Relaxed structures from a DFT study of these cases:
- Sn on Ga's site with added H near the interface of amorphous Al2O3 on amorphous InGaZnO4
- Sn on Ga's site near the interface of amorphous Al2O3 on amorphous InGaZnO4

They can include metastable forms and reference structures, such as a clean host or a free molecule. Learned potentials proposed many of the starting structures, and made any amorphous part.

A periodic cell (Al52Ga19HIn20O158SnZn20, charge +2), relaxed in r2SCAN:
271
Lattice="11 0 0 0 11 0 0 0 25.6374" pbc="T T T"
O 7.564 9.469 0.227
O 0.27 9.902 0.238
Ga 8.296 3.74 0.309
In 2.574 3.934 0.498
Zn 6.942 0.242 0.671
Zn 3.546 0.522 0.678
O 5.694 7.175 0.653
In 9.404 9.076 1.04
Ga 5.692 5.292 1.06
O 8.976 5.309 1.1
In 3.574 7.5 1.075
O 1.388 7.706 1.14
O 5.841 3.216 1.175
In 10.949 6.128 1.157
O 3.84 5.365 1.345
O 9.079 2.642 1.601
Zn 10.979 2.884 1.623
O 3.333 9.813 1.622
O 0.416 0.963 1.74
O 3.09 2.183 1.656
Zn 1.457 9.634 1.829
O 0.938 4.451 2.176
O 5.817 0.265 2.36
O 9.631 7.539 2.533
O 8.787 10.595 2.451
Ga 5.774 2.098 2.561
O 6.403 5.545 2.853
Zn 8.461 5.801 2.949
Ga 10.357 0.304 3.069
O 4.304 7.69 3.082
Ga 2.824 2.004 3.442
Zn 8.833 2.871 3.488
O 0.391 9.732 3.485
In 4.257 9.873 3.509
O 1.03 6.704 3.705
O 7.141 2.086 3.816
O 4.581 2.678 3.896
Zn 4.97 4.681 3.897
Ga 1.326 4.868 3.957
Ga 10.728 7.989 3.953
In 7.356 10.899 4.089
O 2.916 0.374 4.244
O 9.406 4.524 4.242
Zn 2.856 7.111 4.211
In 6.05 7.307 4.253
O 1.651 3.013 4.398
O 10.11 1.473 4.473
O 6.016 9.365 4.476
O 3.217 5.194 4.563
O 7.942 6.856 4.984
Zn 1.564 10.176 5.032
O 2.913 8.809 5.099
Ga 5.73 2.417 5.459
O 6.22 4.214 5.484
O 8.733 10.071 5.47
Zn 0.095 2.987 5.642
O 10.666 8.171 5.761
O 6.557 0.878 5.91
O 0.858 4.93 5.897
In 8.371 4.96 5.964
O 5.092 6.835 6.117
In 2.773 4.055 6.345
In 9.739 0.58 6.439
In 8.66 8.224 6.529
O 4.165 2.427 6.629
Zn 0.337 6.581 6.701
O 0.8 10.782 6.727
In 3.848 8.282 6.883
Zn 2.727 0.939 7.016
O 9.668 2.704 6.982
Zn 5.701 5.294 7.115
O 1.494 2.556 7.186
O 4.117 10.397 7.213
O 9.468 6.306 7.335
O 1.726 7.711 7.633
In 6.391 10.806 7.617
O 7.404 4.559 7.824
O 7.055 8.784 7.763
Ga 0.787 9.326 7.886
O 4.042 4.654 8.027
O 8.452 0.45 8.115
In 8.086 2.605 8.503
O 6.104 1.928 8.641
Ga 4.411 2.644 8.563
O 10.132 9.095 8.704
In 0.286 3.08 8.818
O 3.303 1.147 9.049
Zn 8.692 5.556 8.977
O 4.208 8.294 8.98
Ga 3.876 10.226 9.098
O 1.969 9.784 9.329
O 10.965 1.18 9.624
O 9.47 3.831 9.623
Zn 2.184 7.716 9.631
In 6.31 8.151 9.603
O 5.681 10.443 9.66
Ga 4.263 5.256 9.814
O 5.911 6.056 9.87
O 1.715 4.007 10.031
In 9.391 10.915 9.955
Zn 1.68 0.536 10.125
O 8.309 7.067 10.159
Ga 9.95 7.925 10.211
O 4.428 3.454 10.317
Zn 6.163 1.207 10.53
O 0.482 6.981 10.457
O 8.093 1.499 10.55
O 3.201 6.454 10.756
Ga 2.851 3.066 11.263
Zn 7.091 5.767 11.428
O 9.685 9.385 11.369
O 2.2 1.429 11.717
In 9.258 2.788 11.69
In 1.141 5.374 11.677
O 5.802 8.712 11.673
O 3.275 9.359 11.844
Ga 4.175 7.573 11.922
O 5.196 1.299 12.18
O 10.985 3.666 12.276
O 8.115 4.479 12.317
Zn 4.803 10.449 12.358
O 2.872 4.345 12.559
O 5.658 6.443 12.722
O 10.132 1.052 12.776
Ga 0.953 1.236 13.059
Ga 9.803 8.973 13.172
O 8.395 7.68 13.32
Ga 2.236 9.067 13.379
Zn 4.352 5.035 13.484
O 3.252 7.353 13.507
Sn 6.52 8.2 13.534
O 0.506 8.251 13.515
Ga 5.894 2.097 13.653
O 7.748 2.137 13.697
O 0.469 5.621 13.697
O 1.551 10.736 13.93
O 5.933 3.927 14.011
Al 7.8 3.985 13.982
O 6.077 10.105 14.003
Al 0.069 3.961 14.089
H 7.991 6.364 14.198
O 1.042 2.504 14.334
O 9.515 9.951 14.67
In 9.286 1.065 14.784
O 9.418 3.688 14.822
Al 0.557 6.959 14.758
O 7.677 5.734 14.935
O 3.12 9.211 15.131
O 5.286 1.462 15.313
O 5.734 7.575 15.327
O 4.127 5.7 15.403
Al 3.601 7.492 15.374
Al 6.114 10.906 15.605
Al 1.98 10.44 15.678
O 3.088 3.406 15.839
Al 5.842 5.71 15.835
O 1.957 6.745 15.756
O 10.201 7.243 15.832
Al 1.432 2.494 16.088
O 0.651 4.234 16.073
Al 2.442 5.031 16.112
O 7.75 0.291 16.161
Al 9.854 9.024 16.18
O 2.317 1 16.316
Al 4.606 2.754 16.409
Al 8.636 6.577 16.406
O 8.19 8.351 16.443
O 0.515 9.68 16.398
O 10.562 1.823 16.461
Al 9.837 3.501 16.668
O 5.822 4.104 16.715
O 5.5 9.763 16.792
Al 6.517 8.277 16.957
O 8.905 5.013 17.184
O 8.081 2.696 17.251
O 6.799 6.399 17.293
O 3.961 7.642 17.324
Al 7.302 4.179 17.671
O 2.75 10.16 17.718
Al 7.876 1.042 17.761
O 4.343 1.952 17.937
O 2.527 5.184 17.877
Al 4.196 9.292 17.886
O 1.551 2.559 18.063
Al 1.024 9.573 18.106
Al 2.666 1.051 18.16
Al 2.745 6.845 18.37
O 10.318 3.46 18.505
O 10.194 9.07 18.519
Al 10.884 1.743 18.647
O 1.389 7.925 18.569
O 6.476 0.466 18.665
O 9.322 0.737 18.722
Al 1.17 4.266 18.668
O 6.689 8.454 18.737
O 0.881 0.189 18.847
O 0.122 5.705 18.87
Al 9.471 4.996 19.201
Al 7.192 6.746 19.154
O 8.947 6.802 19.162
Al 10.717 7.404 19.239
O 7.452 4.721 19.335
Al 5.135 1.486 19.489
O 4.54 9.324 19.666
Al 9.478 10.249 19.659
Al 6.367 9.934 19.833
O 3.365 0.878 19.887
O 3.461 6.709 19.975
O 1.872 4.218 20.366
O 5.946 6.36 20.354
O 0.432 1.898 20.453
O 6.002 2.781 20.46
O 7.995 10.11 20.516
Al 0.957 0.183 20.733
Al 6.138 4.596 20.815
Al 4.838 7.739 20.772
O 2.056 9.748 20.849
O 5.578 0.332 20.904
O 9.743 4.726 20.936
O 0.084 7.458 20.978
Al 3.747 10.457 20.964
Al 2.94 5.45 21.088
O 10.437 10.341 21.089
Al 1.279 2.975 21.495
O 6.196 8.75 21.484
O 4.373 4.547 21.649
Al 6.605 1.641 21.834
Al 0.039 5.777 21.814
Al 1.648 8.161 21.773
O 3.597 8.235 22.018
O 1.803 6.271 22.161
Al 7.588 9.593 22.16
O 8.269 2.329 22.258
O 7.184 4.839 22.311
Al 8.873 4.183 22.4
O 0.987 0.457 22.543
O 2.675 2.445 22.519
O 0.396 3.96 22.632
O 3.859 10.922 22.768
Al 4.134 3.345 22.93
Al 10.597 10.225 22.883
O 6.993 0.087 23.023
O 9.059 9.062 23.01
O 5.604 2.376 23.135
O 9.775 5.926 23.096
Al 2.459 0.838 23.318
O 0.757 8.839 23.275
O 5.019 6.431 23.596
Al 4.139 7.903 23.642
Al 6.574 5.75 23.713
Al 5.346 10.823 23.748
Al 9.273 7.445 23.777
Al 8.702 1.709 23.88
O 9.994 0.519 24.198
O 9.308 3.531 24.22
O 7.574 7.154 24.202
Al 0.095 3.928 24.335
O 5.353 9.117 24.256
O 4.059 3.466 24.695
O 2.825 8.041 24.776
O 2.143 0.515 24.978
Al 5.71 2.631 25.026
Al 1.041 8.381 25.013
O 6.691 4.599 25.101
O 5.194 0.799 25.241
O 7.496 1.942 25.186
O 1 5.14 25.212
O 10.268 7.646 25.236
Al 6.551 8.214 25.204
O 0.591 2.569 25.342
Al 0.437 0.735 25.503

A periodic cell (Al52Ga19HIn20O158SnZn20, charge +2), relaxed in r2SCAN:
271
Lattice="11 0 0 0 11 0 0 0 25.6374" pbc="T T T"
O 7.574 9.473 0.221
O 0.274 9.902 0.234
Ga 8.3 3.743 0.307
In 2.578 3.931 0.497
O 5.694 7.175 0.642
Zn 6.949 0.246 0.67
Zn 3.55 0.519 0.667
In 9.411 9.076 1.041
Ga 5.695 5.293 1.06
O 8.977 5.311 1.103
In 3.574 7.499 1.076
O 1.39 7.707 1.136
O 5.846 3.217 1.174
In 10.953 6.128 1.159
O 3.842 5.366 1.338
O 3.093 2.178 1.65
O 9.08 2.642 1.599
Zn 10.98 2.88 1.623
O 3.337 9.81 1.612
O 0.417 0.959 1.738
Zn 1.461 9.636 1.83
O 0.941 4.445 2.175
O 5.821 0.264 2.353
O 9.635 7.538 2.531
O 8.791 10.594 2.451
Ga 5.777 2.096 2.56
O 6.4 5.543 2.853
Zn 8.461 5.8 2.956
Ga 10.362 0.299 3.073
O 4.303 7.686 3.082
Ga 2.823 1.996 3.437
Zn 8.832 2.867 3.487
O 0.395 9.728 3.487
In 4.258 9.867 3.504
O 1.032 6.698 3.699
O 7.143 2.08 3.817
O 4.58 2.67 3.896
Zn 4.973 4.674 3.904
Ga 1.328 4.861 3.957
Ga 10.733 7.984 3.952
In 7.357 10.895 4.088
O 2.91 0.361 4.228
O 9.404 4.518 4.245
Zn 2.857 7.103 4.215
In 6.046 7.301 4.259
O 1.652 3.004 4.397
O 10.11 1.469 4.476
O 6.017 9.36 4.47
O 3.217 5.184 4.563
O 7.939 6.845 4.981
Zn 1.567 10.171 5.042
O 2.913 8.801 5.103
Ga 5.72 2.407 5.465
O 6.213 4.203 5.491
O 8.734 10.066 5.469
Zn 0.093 2.98 5.643
O 10.664 8.159 5.759
O 6.546 0.867 5.909
O 0.856 4.921 5.893
In 8.369 4.948 5.969
O 5.086 6.826 6.121
In 2.767 4.036 6.342
In 9.734 0.577 6.443
In 8.659 8.213 6.525
O 4.157 2.407 6.637
Zn 0.333 6.569 6.704
O 0.792 10.767 6.737
In 3.839 8.271 6.89
Zn 2.712 0.925 7.043
O 9.664 2.701 6.988
Zn 5.7 5.289 7.126
O 1.485 2.545 7.192
O 4.106 10.385 7.228
O 9.465 6.297 7.335
O 1.713 7.702 7.641
In 6.381 10.792 7.614
O 7.405 4.556 7.829
O 7.051 8.771 7.751
Ga 0.773 9.316 7.904
O 4.031 4.637 8.02
O 8.439 0.451 8.113
In 8.077 2.604 8.519
Ga 4.402 2.629 8.573
O 6.097 1.921 8.657
O 10.121 9.082 8.729
In 0.255 3.067 8.817
Zn 8.704 5.557 8.988
O 4.207 8.275 8.984
O 3.301 1.13 9.066
Ga 3.875 10.203 9.117
O 1.964 9.765 9.342
O 10.965 1.161 9.611
O 9.45 3.823 9.642
Zn 2.165 7.699 9.637
In 6.318 8.133 9.595
O 5.689 10.415 9.658
Ga 4.239 5.251 9.799
O 5.9 6.031 9.827
In 9.389 10.902 9.94
O 1.669 4.016 10.027
Zn 1.673 0.517 10.134
O 8.301 7.072 10.175
O 4.394 3.452 10.324
Ga 9.935 7.942 10.277
Zn 6.162 1.171 10.53
O 0.462 6.98 10.478
O 8.093 1.471 10.566
O 3.188 6.441 10.749
Ga 2.805 3.076 11.25
Zn 7.037 5.685 11.376
O 9.75 9.435 11.403
O 2.156 1.445 11.715
In 1.08 5.362 11.68
O 5.83 8.648 11.671
In 9.197 2.751 11.764
O 3.312 9.355 11.833
Ga 4.17 7.555 11.908
O 5.22 1.235 12.186
O 10.937 3.642 12.303
O 8.063 4.456 12.306
Zn 4.897 10.372 12.395
O 2.797 4.34 12.561
O 5.619 6.378 12.685
O 10.108 0.983 12.862
Ga 0.935 1.252 13.073
Ga 9.844 9.122 13.249
O 8.482 7.857 13.402
Ga 2.263 9.073 13.362
Zn 4.296 4.993 13.476
O 3.234 7.347 13.492
Sn 6.566 8.048 13.511
Ga 5.897 2.077 13.641
O 0.517 8.309 13.557
O 7.752 2.18 13.727
O 0.431 5.646 13.708
O 1.593 10.756 13.913
O 5.843 3.882 13.987
Al 7.742 4.08 14.009
O 6.145 10.006 14.016
Al 0.048 3.978 14.105
O 1.016 2.513 14.353
O 9.408 3.735 14.841
Al 0.545 6.99 14.766
In 9.264 1.095 14.854
O 9.557 9.942 14.895
O 7.483 5.618 14.982
O 3.194 9.233 15.106
O 5.255 1.429 15.293
Al 3.622 7.493 15.34
O 5.671 7.55 15.306
O 4.101 5.688 15.397
H 8.18 8.931 15.455
Al 2.062 10.47 15.629
Al 6.089 10.879 15.577
O 3.077 3.409 15.848
Al 5.834 5.638 15.794
O 1.957 6.777 15.762
O 10.173 7.265 15.873
Al 1.433 2.51 16.097
O 0.656 4.255 16.087
Al 2.443 5.048 16.113
Al 8.574 6.468 16.137
O 7.704 0.316 16.163
O 2.322 1.012 16.328
O 8.071 8.392 16.281
Al 4.599 2.742 16.395
Al 10.052 9.014 16.403
O 0.698 9.633 16.409
O 10.565 1.849 16.494
Al 9.835 3.541 16.676
O 5.78 4.086 16.756
O 5.497 9.76 16.788
Al 6.367 8.192 16.949
O 8.082 2.732 17.246
O 8.919 5.068 17.182
O 6.795 6.413 17.294
O 4.006 7.668 17.35
Al 7.3 4.229 17.643
Al 7.849 1.078 17.755
O 2.832 10.226 17.782
O 4.35 1.957 17.939
O 2.533 5.206 17.88
Al 4.238 9.319 17.924
O 1.557 2.572 18.071
Al 1.167 9.607 18.119
Al 2.698 1.096 18.169
Al 2.769 6.859 18.378
O 10.152 9.079 18.354
O 10.32 3.486 18.507
Al 10.878 1.761 18.625
O 1.404 7.949 18.587
O 6.47 0.478 18.669
O 9.312 0.751 18.694
Al 1.167 4.285 18.661
O 6.715 8.474 18.697
O 0.861 0.188 18.837
O 0.125 5.727 18.847
Al 7.218 6.766 19.146
Al 9.468 5.028 19.196
O 8.963 6.844 19.246
Al 10.726 7.405 19.23
O 7.473 4.745 19.321
Al 5.145 1.506 19.496
Al 9.49 10.259 19.606
O 4.572 9.332 19.69
Al 6.388 9.944 19.827
O 3.369 0.913 19.909
O 3.469 6.724 19.988
O 5.958 6.376 20.34
O 0.43 1.901 20.44
O 1.865 4.235 20.363
O 6.022 2.796 20.455
O 8.021 10.111 20.494
Al 0.968 0.19 20.714
Al 6.156 4.613 20.804
Al 4.857 7.744 20.791
O 2.079 9.759 20.824
O 5.593 0.345 20.908
O 9.764 4.732 20.926
O 0.114 7.474 20.961
O 10.463 10.304 21.036
Al 3.766 10.48 20.968
Al 2.946 5.455 21.089
Al 1.274 2.982 21.484
O 6.226 8.755 21.479
O 4.381 4.548 21.64
Al 6.619 1.656 21.833
Al 0.051 5.788 21.807
Al 1.671 8.169 21.767
O 3.608 8.252 22.024
Al 7.612 9.604 22.147
O 1.812 6.277 22.164
O 8.284 2.338 22.253
O 7.199 4.848 22.303
Al 8.892 4.194 22.393
O 0.989 0.453 22.52
O 2.671 2.452 22.512
O 0.396 3.961 22.631
O 3.866 10.935 22.767
Al 4.138 3.347 22.923
Al 10.608 10.219 22.856
O 7.011 0.094 23.016
O 9.078 9.066 22.994
O 5.611 2.382 23.13
O 9.784 5.938 23.083
Al 2.456 0.843 23.308
O 0.774 8.845 23.265
O 5.033 6.441 23.571
Al 4.147 7.909 23.647
Al 6.584 5.755 23.707
Al 5.359 10.831 23.742
Al 9.28 7.452 23.771
Al 8.712 1.714 23.876
O 10.005 0.52 24.18
O 9.313 3.54 24.219
O 7.582 7.16 24.198
Al 0.101 3.926 24.336
O 5.361 9.125 24.253
O 4.062 3.467 24.689
O 2.83 8.04 24.775
O 2.142 0.514 24.966
Al 5.716 2.636 25.023
Al 1.046 8.384 25.008
O 6.693 4.602 25.096
O 5.201 0.804 25.236
O 7.503 1.946 25.18
O 1.004 5.139 25.213
O 10.274 7.649 25.229
Al 6.558 8.219 25.201
O 0.593 2.565 25.341
Al 0.439 0.732 25.498

A periodic cell (Al52Ga19HIn20O158SnZn20, charge +2), relaxed in r2SCAN:
271
Lattice="11 0 0 0 11 0 0 0 25.6374" pbc="T T T"
O 7.559 9.466 0.242
Ga 8.293 3.735 0.309
O 0.266 9.91 0.257
In 2.572 3.94 0.507
Zn 6.926 0.238 0.655
Zn 3.533 0.528 0.68
O 5.697 7.178 0.665
In 9.403 9.076 1.046
Ga 5.697 5.295 1.058
O 8.982 5.302 1.102
In 3.575 7.5 1.077
O 5.844 3.218 1.176
In 10.952 6.132 1.159
O 1.389 7.711 1.15
O 3.845 5.367 1.357
O 9.081 2.637 1.601
Zn 10.981 2.893 1.632
O 3.341 9.82 1.628
O 3.098 2.188 1.663
O 0.428 0.973 1.753
Zn 1.466 9.639 1.833
O 0.943 4.457 2.191
O 5.835 0.262 2.365
O 9.654 7.535 2.539
O 8.812 10.588 2.468
Ga 5.79 2.094 2.555
O 6.42 5.546 2.849
Zn 8.481 5.795 2.95
Ga 10.38 0.301 3.081
O 4.322 7.696 3.08
Ga 2.849 2.003 3.449
Zn 8.852 2.869 3.49
O 0.418 9.735 3.501
In 4.282 9.876 3.505
O 1.062 6.706 3.727
O 7.159 2.085 3.812
O 4.607 2.68 3.897
Zn 4.99 4.68 3.891
Ga 1.35 4.869 3.968
Ga 10.756 7.988 3.955
In 7.382 10.894 4.087
O 9.441 4.516 4.243
Zn 2.888 7.114 4.224
In 6.08 7.309 4.231
O 2.951 0.38 4.265
O 1.682 3.017 4.404
O 10.133 1.473 4.487
O 6.039 9.365 4.482
O 3.247 5.195 4.577
O 7.975 6.856 4.964
Zn 1.599 10.171 5.04
O 2.956 8.814 5.109
Ga 5.782 2.417 5.441
O 6.267 4.214 5.467
O 8.764 10.062 5.465
Zn 0.143 2.971 5.648
O 10.703 8.169 5.765
O 6.61 0.882 5.912
O 0.892 4.921 5.917
In 8.41 4.974 5.957
O 5.139 6.832 6.103
In 9.789 0.554 6.439
In 2.815 4.054 6.356
In 8.696 8.213 6.515
O 4.222 2.429 6.624
Zn 0.375 6.581 6.708
O 0.846 10.772 6.74
In 3.91 8.284 6.879
Zn 2.795 0.931 7.017
O 9.755 2.674 7.026
Zn 5.752 5.289 7.085
O 1.56 2.539 7.192
O 4.176 10.394 7.233
O 9.497 6.305 7.33
O 1.784 7.704 7.627
In 6.44 10.796 7.608
O 7.453 4.549 7.814
O 7.105 8.778 7.754
Ga 0.856 9.321 7.905
O 4.121 4.648 8.037
O 8.502 0.439 8.113
Ga 4.479 2.644 8.546
In 8.134 2.604 8.5
O 6.163 1.906 8.633
O 10.216 9.089 8.743
In 0.299 3.036 8.8
Zn 8.718 5.576 8.989
O 4.275 8.271 8.975
O 3.384 1.146 9.066
Ga 3.94 10.202 9.123
O 2.041 9.769 9.342
O 0.038 1.151 9.646
O 9.5 3.835 9.648
Zn 2.278 7.661 9.607
In 6.39 8.165 9.611
O 5.752 10.411 9.671
Ga 4.438 5.265 9.812
O 6.069 6.072 9.878
In 9.452 10.89 9.932
O 1.739 3.935 10.025
Zn 1.764 0.532 10.125
O 8.437 7.116 10.174
O 4.537 3.454 10.308
Ga 10.091 7.947 10.283
O 0.578 6.923 10.427
Zn 6.213 1.194 10.512
O 8.147 1.469 10.546
O 3.303 6.404 10.734
Ga 2.967 3.056 11.217
O 9.82 9.427 11.429
Zn 7.261 5.937 11.524
In 1.163 5.268 11.616
O 2.304 1.433 11.722
In 9.172 2.808 11.72
O 5.902 8.629 11.709
O 3.389 9.375 11.791
Ga 4.256 7.532 11.895
O 5.288 1.217 12.172
O 0.014 3.429 12.325
O 8.127 4.494 12.345
Zn 5.008 10.352 12.332
H 8.656 8.25 12.538
O 2.868 4.297 12.55
O 5.641 6.365 12.726
O 10.208 0.844 12.759
Ga 0.957 1.503 12.945
O 8.301 7.52 13.074
Ga 10.597 9.944 13.114
Ga 2.388 9.088 13.329
O 0.643 8.345 13.373
Zn 4.355 4.976 13.501
O 0.401 5.606 13.539
O 3.356 7.404 13.5
Ga 5.945 2.018 13.658
O 7.819 2.154 13.688
Sn 6.495 8.03 13.661
O 1.347 10.735 13.81
O 5.87 3.812 13.946
Al 7.71 4.107 14.023
Al 0.021 3.995 14.147
O 6.117 9.988 14.06
O 0.973 2.516 14.395
Al 0.554 6.999 14.537
O 9.445 9.976 14.544
O 9.363 3.811 14.846
In 9.223 1.092 14.88
O 7.382 5.635 15.022
O 3.058 9.264 15.109
O 5.282 1.403 15.314
O 4.068 5.672 15.403
Al 3.566 7.495 15.377
O 5.614 7.565 15.412
O 10.144 7.213 15.548
O 1.896 6.739 15.615
Al 1.847 10.422 15.65
Al 6.094 10.842 15.64
O 3.032 3.387 15.863
Al 5.759 5.681 15.936
Al 9.757 8.942 15.943
O 0.607 4.274 16.04
Al 1.377 2.515 16.128
Al 2.395 5.044 16.088
Al 8.608 6.461 16.057
O 7.725 0.269 16.213
O 2.188 0.972 16.293
O 8.121 8.226 16.306
Al 4.555 2.709 16.407
O 0.377 9.64 16.359
O 10.479 1.874 16.464
Al 9.756 3.561 16.692
O 5.721 4.053 16.777
O 5.469 9.726 16.84
Al 6.491 8.218 17.008
O 8.031 2.76 17.236
O 8.865 5.116 17.191
O 3.832 7.653 17.309
O 6.61 6.367 17.433
Al 7.243 4.268 17.666
O 2.646 10.137 17.696
Al 7.83 1.103 17.787
O 4.252 1.874 17.915
O 2.438 5.215 17.853
Al 4.108 9.292 17.876
O 1.487 2.569 18.06
Al 0.892 9.561 18.095
Al 2.576 1.013 18.156
Al 2.661 6.857 18.393
O 10.268 3.497 18.509
O 1.305 7.929 18.575
O 10.139 9.079 18.627
O 6.433 0.503 18.672
Al 10.83 1.776 18.686
Al 1.116 4.291 18.688
O 0.817 0.2 18.835
O 9.271 0.791 18.755
O 6.744 8.489 18.757
O 0.074 5.724 18.934
Al 7.173 6.763 19.194
Al 9.419 5.02 19.267
Al 10.645 7.424 19.319
O 7.446 4.695 19.366
O 8.905 6.801 19.365
Al 5.063 1.482 19.487
O 4.511 9.314 19.645
Al 9.427 10.295 19.693
Al 6.339 9.952 19.829
O 3.285 0.859 19.896
O 3.422 6.715 19.976
O 1.866 4.219 20.364
O 5.911 6.359 20.372
O 0.414 1.912 20.462
O 5.941 2.774 20.463
O 7.944 10.191 20.552
Al 0.94 0.188 20.734
Al 6.116 4.592 20.814
Al 4.812 7.741 20.767
O 5.512 0.327 20.902
O 2.02 9.738 20.86
O 9.75 4.675 20.982
O 0.069 7.455 21.044
Al 3.713 10.441 20.971
Al 2.924 5.454 21.098
O 10.403 10.38 21.112
Al 1.282 2.976 21.502
O 6.174 8.754 21.476
O 4.356 4.556 21.663
Al 6.567 1.63 21.828
Al 1.629 8.159 21.796
Al 0.036 5.759 21.851
O 3.586 8.244 22.022
O 1.805 6.272 22.186
Al 7.561 9.595 22.168
O 8.233 2.32 22.262
O 7.16 4.835 22.317
Al 8.835 4.164 22.414
O 0.974 0.472 22.548
O 2.679 2.436 22.516
O 0.445 3.972 22.658
O 3.833 10.907 22.782
Al 4.123 3.35 22.936
Al 10.581 10.236 22.893
O 6.958 0.087 23.029
O 9.038 9.065 23.015
O 5.587 2.374 23.142
O 9.769 5.912 23.13
Al 2.446 0.84 23.323
O 0.747 8.858 23.295
O 5.006 6.434 23.622
Al 4.129 7.907 23.645
Al 6.562 5.755 23.715
Al 9.267 7.447 23.777
Al 5.32 10.82 23.755
Al 8.683 1.699 23.878
O 9.98 0.518 24.212
O 9.302 3.516 24.213
O 7.565 7.157 24.202
Al 0.087 3.934 24.344
O 5.345 9.116 24.266
O 4.052 3.471 24.704
O 2.818 8.05 24.784
O 2.13 0.523 24.985
Al 5.701 2.63 25.026
Al 1.035 8.393 25.024
O 6.692 4.603 25.104
O 5.181 0.799 25.249
O 7.485 1.94 25.19
O 0.998 5.142 25.227
O 10.262 7.653 25.243
Al 6.546 8.214 25.207
O 0.58 2.575 25.355
Al 0.427 0.743 25.513
